Relaxed crystal structures

Pr3Pt2 (R-3), relaxed in r2SCAN:
{"group": "R-3", "cell": {"a": 9.056, "c": 17.159}, "sites": [["Pr", "3a", 0, 0, 0], ["Pr", "6c", 0, 0, 0.1998], ["Pr", "18f", 0.0865, 0.4073, 0.0748], ["Pt", "18f", 0.3156, 0.2621, 0.0962]]}

Pr4H (Pm-3m), relaxed in r2SCAN:
{"group": "Pm-3m", "cell": {"a": 5.245}, "sites": [["Pr", "1a", 0, 0, 0], ["Pr", "3c", 0, 0.5, 0.5], ["H", "1b", 0.5, 0.5, 0.5]]}

Pr5Pt3 (P63/mcm), relaxed in r2SCAN:
{"group": "P6_3/mcm", "cell": {"a": 8.62, "c": 6.708}, "sites": [["Pr", "4d", "1/3", "2/3", 0], ["Pr", "6g", 0.248, 0, 0.25], ["Pt", "6g", 0.6077, 0, 0.25]]}

Pr3Lu2Pt3 (P63/mcm), relaxed in r2SCAN:
{"group": "P6_3/mcm", "cell": {"a": 8.531, "c": 6.379}, "sites": [["Lu", "4d", "1/3", "2/3", 0], ["Pr", "6g", 0.2583, 0, 0.25], ["Pt", "6g", 0.6019, 0, 0.25]]}

Pr2Pt (Pnma), relaxed in r2SCAN:
{"group": "Pnma", "cell": {"a": 7.39, "b": 4.981, "c": 9.148}, "sites": [["Pr", "4c", 0.8554, 0.25, 0.0907], ["Pr", "4c", 0.9974, 0.25, 0.6655], ["Pt", "4c", 0.2569, 0.25, 0.0845]]}

Pr2YPt2 (R-3), relaxed in r2SCAN:
{"group": "R-3", "cell": {"a": 8.888, "c": 17.185}, "sites": [["Y", "3a", 0, 0, 0], ["Y", "6c", 0, 0, 0.1965], ["Pr", "18f", 0.0866, 0.4074, 0.0743], ["Pt", "18f", 0.3131, 0.2544, 0.0965]]}

CaPr2Pt2 (R-3), relaxed in r2SCAN:
{"group": "R-3", "cell": {"a": 8.979, "c": 16.97}, "sites": [["Ca", "3a", 0, 0, 0], ["Ca", "6c", 0, 0, 0.1982], ["Pr", "18f", 0.0823, 0.4038, 0.0737], ["Pt", "18f", 0.3185, 0.2655, 0.0977]]}

Pr2ThPt2 (R-3), relaxed in r2SCAN:
{"group": "R-3", "cell": {"a": 8.886, "c": 17.728}, "sites": [["Th", "3a", 0, 0, 0], ["Th", "6c", 0, 0, 0.1967], ["Pr", "18f", 0.0914, 0.4139, 0.0754], ["Pt", "18f", 0.3128, 0.2517, 0.0961]]}

Pr2ScPt2 (R-3), relaxed in r2SCAN:
{"group": "R-3", "cell": {"a": 8.655, "c": 17.207}, "sites": [["Sc", "3a", 0, 0, 0], ["Sc", "6c", 0, 0, 0.1864], ["Pr", "18f", 0.0795, 0.4035, 0.0736], ["Pt", "18f", 0.3156, 0.2544, 0.097]]}

Pr4Y5Pt6 (R3), relaxed in r2SCAN:
{"group": "R3", "cell": {"a": 8.871, "c": 16.87}, "sites": [["Y", "3a", 0, 0, 0], ["Y", "3a", 0, 0, 0.198], ["Pr", "3a", 0, 0, 0.7984], ["Y", "9b", 0.0914, 0.4065, 0.0734], ["Pr", "9b", 0.9147, 0.5894, 0.9251], ["Pt", "9b", 0.3054, 0.2549, 0.0958], ["Pt", "9b", 0.6812, 0.7375, 0.9039]]}

Pr2ScPt2 (Immm), relaxed in r2SCAN:
{"group": "Immm", "cell": {"a": 3.934, "b": 6.555, "c": 9.543}, "sites": [["Pr", "4i", 0, 0, 0.3025], ["Sc", "2b", 0, 0.5, 0.5], ["Pt", "4g", 0, 0.2789, 0]]}

Pr2ScPt2 (C2/m), relaxed in r2SCAN:
{"group": "C2/m", "cell": {"a": 12.798, "b": 4.005, "c": 11.255, "beta": 120.35}, "sites": [["Pr", "4i", 0.9639, 0, 0.3112], ["Pr", "4i", 0.1658, 0, 0.0856], ["Sc", "4i", 0.2896, 0, 0.6303], ["Pt", "4i", 0.3664, 0, 0.4412], ["Pt", "4i", 0.4971, 0, 0.1285]]}

Pr2YPt2 (C2/m), relaxed in r2SCAN:
{"group": "C2/m", "cell": {"a": 13.163, "b": 4.001, "c": 11.507, "beta": 118.68}, "sites": [["Pr", "4i", 0.9556, 0, 0.3073], ["Pr", "4i", 0.1608, 0, 0.0716], ["Y", "4i", 0.2943, 0, 0.639], ["Pt", "4i", 0.3762, 0, 0.447], ["Pt", "4i", 0.4925, 0, 0.1234]]}

Pr2YPt2 (C2/m), relaxed in r2SCAN:
{"group": "C2/m", "cell": {"a": 14.036, "b": 3.877, "c": 10.186, "beta": 105.7}, "sites": [["Y", "4i", 0.1312, 0, 0.9971], ["Pr", "4i", 0.403, 0, 0.3246], ["Pr", "4i", 0.1469, 0, 0.3599], ["Pt", "4i", 0.5304, 0, 0.1446], ["Pt", "4i", 0.748, 0, 0.2057]]}
